Monoclinic Y4P2TeSe from first principles

This crystal was modelled from Y2PTe (P63/mmc; itself a constructed crystal) by replacing 50% of the Te by Se in an ordered pattern.

The geometry is from r2SCAN (VASP, 450 eV cutoff) under symmetry constraints. Values from PBEsol (VASP) and the machine-learned potential PET-MAD-S 1.6 follow a separate relaxation.

Computing times, on virtual CPUs of a shared Intel Xeon server
Method | k-points | One run
r2SCAN (VASP) | 7×7×7 | 6.3 min on 16 CPUs
PBEsol (VASP) | 7×7×7 | 3.3 min on 16 CPUs
MS-PBEl (VASP) | 7×7×7 | 10 min on 12 CPUs
PET-MAD-S 1.6 | n/a | under 1 s on 1 CPU
One run is the wall time to compute the 16-atom cell from scratch, at fixed geometry with those k-points, plus any analysis of its bands, orbitals and charges, which differs between methods.

The formation energy's elemental references include orthorhombic P. The density of states is a broadened average over interpolated bands, and can be 20% or more from the value at the Fermi level itself.

Monoclinic, C2/m (No. 12), with a = 28.682 Å, b = 4.062 Å, c = 7.035 Å, β = 104.2°
P 4i (0.2520, 0, 0.251), 2a (0, 0, 0), 2d (0, 1/2, 1/2)
Y 4i (0.5536, 0, 0.214), 4i (0.0546, 0, 0.727), 4i (0.3029, 0, 0.647), 4i (0.8051, 0, 0.128)
Se 4i (0.3753, 0, 0.040)
Te 4i (0.1254, 0, 0.458)

Formation energy (eV/atom): r2SCAN gives −1.930, PBEsol gives −1.736, PET-MAD-S 1.6 gives −1.908
Volume per atom (Å³): r2SCAN gives 24.83, PBEsol gives 23.92, PET-MAD-S 1.6 gives 25.11
Bulk modulus (GPa): PET-MAD-S 1.6 gives 66
Density of states within 0.4 eV of E_F (states/eV per atom): r2SCAN gives 0.37, PBEsol gives 0.37

It has no band gap in r2SCAN, and the states at the Fermi level are mainly Y d.

At 0 K, PET-MAD-S 1.6 finds no imaginary vibration in a supercell of 32 atoms. Its r2SCAN energy of mixing from Y2PTe and Y2PSe in the P63/mmc structure is +12 meV/atom.